Relaxed point defects in Bi3VO7 (P-1)

Each is one defect in a periodic cell, named by the atoms that it adds and removes. Nearby atoms may have rearranged, and its site needn't be the most stable one. Unless it was free, the lattice is the bulk crystal's, which may come from another functional.

Pb in place of one Bi atom (Bi23O56PbV8, charge -1), loosely relaxed in r2SCAN:
88
Lattice="5.5054 -8.5269 0.0891 5.9641 8.5668 0.0122 0.7191 2.1506 14.0241" pbc="T T T"
Bi 1.487 -1.082 0.676
O 9.594 -2.439 0.797
O 3.962 -2.343 0.843
Bi 7.299 -1.082 0.792
O 4.516 -5.143 1.083
O 3.006 0.516 1.191
O 5.057 3.4 1.172
O 5.557 -8 1.309
O 5.911 0.623 1.251
O 8.727 0.589 1.287
Pb 6.753 -6.052 1.892
V 4.314 -3.659 1.892
Bi 7.015 2.346 1.883
V 4.638 4.93 1.851
O 6.043 5.544 2.643
O 5.781 -3.367 2.777
O 1.96 -1.024 3.037
Bi 3.985 -0.102 3.007
Bi 9.933 0.069 3.042
O 3.04 -3.849 3.069
O 7.693 -1.054 3.059
O 3.424 4.689 3.056
O 5.558 -6.73 3.803
O 8.79 1.689 3.849
O 5.957 2.008 3.779
O 3.101 1.623 3.854
Bi 7.308 -2.628 4.363
Bi 7.502 5.945 4.358
Bi 4.345 3.02 4.903
Bi 10.059 3.064 4.933
O 6.023 7.441 5.321
O 3.077 -1.279 5.425
O 5.822 -1.179 5.385
O 8.791 -1.257 5.508
Bi 1.29 0.933 5.502
Bi 7.061 0.908 5.541
O 2.081 3.09 6.11
O 7.85 3.065 6.163
O 5.062 1.539 6.29
V 4.686 6.886 6.343
V 4.461 -1.682 6.384
O 10.765 1.617 6.375
O 4.827 5.24 6.483
O 4.535 -3.328 6.567
O 7.388 -3.02 7.64
O 7.667 5.484 7.612
V 7.697 3.834 7.747
V 7.461 -4.669 7.784
O 1.385 0.562 7.797
O 7.124 0.566 7.85
O 4.357 -0.913 7.965
O 10.099 -0.885 8.019
Bi 5.122 1.218 8.585
Bi 10.856 1.247 8.644
O 6.071 -5.188 8.732
O 6.294 3.342 8.683
O 3.313 3.445 8.686
O 9.025 3.384 8.767
Bi 2.113 -0.868 9.235
Bi 7.842 -0.85 9.299
Bi 4.626 -3.707 9.694
Bi 4.892 4.827 9.718
O 3.347 0.555 10.266
O 9.085 0.582 10.347
O 6.448 8.69 10.311
O 6.212 0.161 10.355
O 6.355 -3.001 10.978
Bi 2.476 2.322 11.103
O 4.51 3.256 11.061
O 10.279 3.32 11.112
O 3.258 -2.412 11.205
Bi 8.273 2.362 11.169
O 6.577 5.337 11.159
O 9.035 -2.408 11.292
V 7.576 -2.737 12.169
V 7.848 5.824 12.22
Bi 5.427 8.379 12.227
Bi 5.213 -0.194 12.277
O 6.598 10.077 12.828
O 6.337 1.525 12.889
O 3.528 1.613 12.853
O 9.301 1.656 12.936
O 7.098 -1.32 13.038
O 7.342 7.282 12.994
O 7.756 -4.14 13.128
O 8.206 4.542 13.302
Bi 5.047 3.2 13.44
Bi 10.807 3.27 13.535

Pb in place of one Bi atom (Bi23O56PbV8, charge +1), loosely relaxed in r2SCAN:
88
Lattice="5.5054 -8.5269 0.0891 5.9641 8.5668 0.0122 0.7191 2.1506 14.0241" pbc="T T T"
O 3.861 -2.447 0.749
Bi 1.487 -1.091 0.659
Bi 7.226 -1.075 0.683
O 9.704 -2.388 0.835
O 5.061 3.417 1.121
O 4.825 -5.138 1.226
O 5.89 0.621 1.197
O 8.695 0.56 1.236
O 5.639 -7.912 1.269
O 2.972 0.569 1.278
Bi 6.74 -6.19 1.85
V 4.308 -3.628 1.909
Bi 6.95 2.337 1.901
V 4.561 4.893 1.869
O 5.608 -3.015 2.863
O 3.179 4.573 2.879
O 5.841 5.397 2.913
O 2.99 -3.934 2.99
O 1.991 -1.143 2.976
O 7.713 -1.058 3.03
Bi 9.73 -0.095 3.02
Bi 3.968 -0.165 3.073
O 5.782 1.91 3.744
O 8.81 1.643 3.836
O 5.75 -6.588 3.86
O 2.97 1.423 4.168
Bi 7.28 -2.615 4.362
Bi 7.499 5.93 4.39
Bi 4.289 3.04 4.931
Bi 10.031 3.066 4.898
O 6.156 7.568 5.288
O 3.061 -1.176 5.416
O 8.882 -1.241 5.412
O 5.824 -1.106 5.36
Pb 1.274 1.024 5.505
Bi 7.05 0.956 5.558
O 2.114 3.082 6.139
O 7.85 3.117 6.145
V 4.459 -1.636 6.349
O 4.968 5.292 6.323
V 4.78 6.939 6.263
O 4.526 -3.289 6.443
O 10.76 1.648 6.352
O 5.12 1.694 6.353
O 1.443 0.594 7.628
O 7.369 -3.042 7.656
O 7.7 5.499 7.652
V 7.49 -4.683 7.825
O 7.154 0.592 7.825
V 7.748 3.846 7.754
O 4.4 -0.899 7.944
O 10.117 -0.891 7.951
Bi 10.879 1.25 8.613
Bi 5.181 1.263 8.611
O 9.137 3.392 8.682
O 3.388 3.476 8.668
O 6.143 -5.238 8.822
O 6.391 3.339 8.769
Bi 2.192 -0.878 9.151
Bi 7.877 -0.868 9.235
Bi 4.66 -3.748 9.749
Bi 4.923 4.814 9.797
O 9.141 0.571 10.248
O 6.519 8.699 10.246
O 3.384 0.543 10.265
O 6.307 0.187 10.362
O 9.016 6.087 10.992
Bi 2.464 2.27 11.093
Bi 8.191 2.271 11.098
O 4.488 3.219 11.082
O 10.184 3.281 11.117
O 8.879 -2.471 11.181
O 6.204 -3.247 11.368
O 6.409 5.232 11.48
Bi 5.212 -0.174 12.249
V 7.83 5.839 12.244
Bi 5.495 8.38 12.196
V 7.564 -2.719 12.284
O 6.556 10.12 12.798
O 3.491 1.639 12.898
O 6.304 1.55 12.878
O 9.222 1.636 12.892
O 7.416 7.377 12.927
O 7.126 -1.21 13.001
Bi 10.693 3.284 13.443
O 2.474 4.602 13.351
O 8.38 4.699 13.394
Bi 4.995 3.258 13.453

Pb in place of one Bi atom (Bi23O56PbV8, atomic moments summing to 0.9 μB), relaxed in r2SCAN:
88
Lattice="5.5054 -8.5269 0.0891 5.9641 8.5668 0.0122 0.7191 2.1506 14.0241" pbc="T T T"
O 3.86 -2.446 0.726
Bi 1.495 -1.099 0.659
Bi 7.239 -1.061 0.716
O 9.718 -2.383 0.836
O 5.077 3.418 1.126
O 4.846 -5.126 1.164
O 2.983 0.532 1.233
O 5.909 0.636 1.214
O 5.654 -7.917 1.273
O 8.726 0.568 1.256
Bi 6.741 -6.183 1.878
V 4.332 -3.631 1.875
Bi 6.991 2.352 1.9
V 4.584 4.898 1.867
O 5.638 -3.012 2.818
O 3.018 -3.948 2.95
O 3.211 4.589 2.883
O 5.877 5.398 2.896
O 1.992 -1.123 2.988
O 7.741 -1.053 3.041
Bi 3.989 -0.139 3.044
Bi 9.766 -0.068 3.047
O 5.676 -6.547 3.784
O 8.808 1.654 3.849
O 5.885 1.947 3.764
O 3.049 1.569 3.921
Bi 7.29 -2.618 4.366
Bi 7.53 5.918 4.386
Bi 4.322 3.053 4.9
Bi 10.054 3.065 4.916
O 6.095 7.401 5.33
O 8.852 -1.277 5.439
O 3.116 -1.222 5.387
O 5.857 -1.128 5.379
Pb 1.333 0.958 5.489
Bi 7.059 0.96 5.549
O 2.154 3.161 6.122
O 7.802 3.12 6.154
O 5.077 1.631 6.31
O 10.718 1.615 6.345
V 4.727 6.869 6.315
V 4.488 -1.653 6.36
O 4.557 -3.301 6.493
O 4.841 5.221 6.466
O 7.651 5.508 7.622
O 7.363 -2.995 7.672
V 7.49 -4.643 7.801
O 1.433 0.619 7.771
O 7.139 0.613 7.838
V 7.71 3.858 7.752
O 4.379 -0.896 7.948
O 10.1 -0.885 7.985
Bi 5.148 1.251 8.586
Bi 10.876 1.263 8.591
O 9.097 3.421 8.696
O 3.358 3.494 8.691
O 6.112 -5.206 8.762
O 6.354 3.341 8.758
Bi 2.148 -0.874 9.182
Bi 7.873 -0.849 9.239
Bi 4.651 -3.743 9.739
Bi 4.904 4.811 9.78
O 3.38 0.528 10.277
O 9.129 0.567 10.292
O 6.504 8.708 10.302
O 6.283 0.203 10.357
Bi 2.447 2.259 11.077
Bi 8.197 2.283 11.101
O 4.471 3.221 11.08
O 10.201 3.274 11.11
O 9.035 6.063 11.053
O 8.867 -2.467 11.159
O 6.188 -3.225 11.364
O 6.417 5.207 11.478
Bi 5.212 -0.176 12.246
Bi 5.475 8.377 12.215
V 7.563 -2.719 12.273
V 7.824 5.82 12.267
O 6.551 10.115 12.812
O 6.3 1.549 12.885
O 3.481 1.625 12.873
O 9.221 1.66 12.91
O 7.399 7.357 12.944
O 7.142 -1.208 12.999
O 2.488 4.588 13.311
Bi 4.984 3.253 13.419
Bi 10.707 3.29 13.446
O 8.376 4.673 13.413
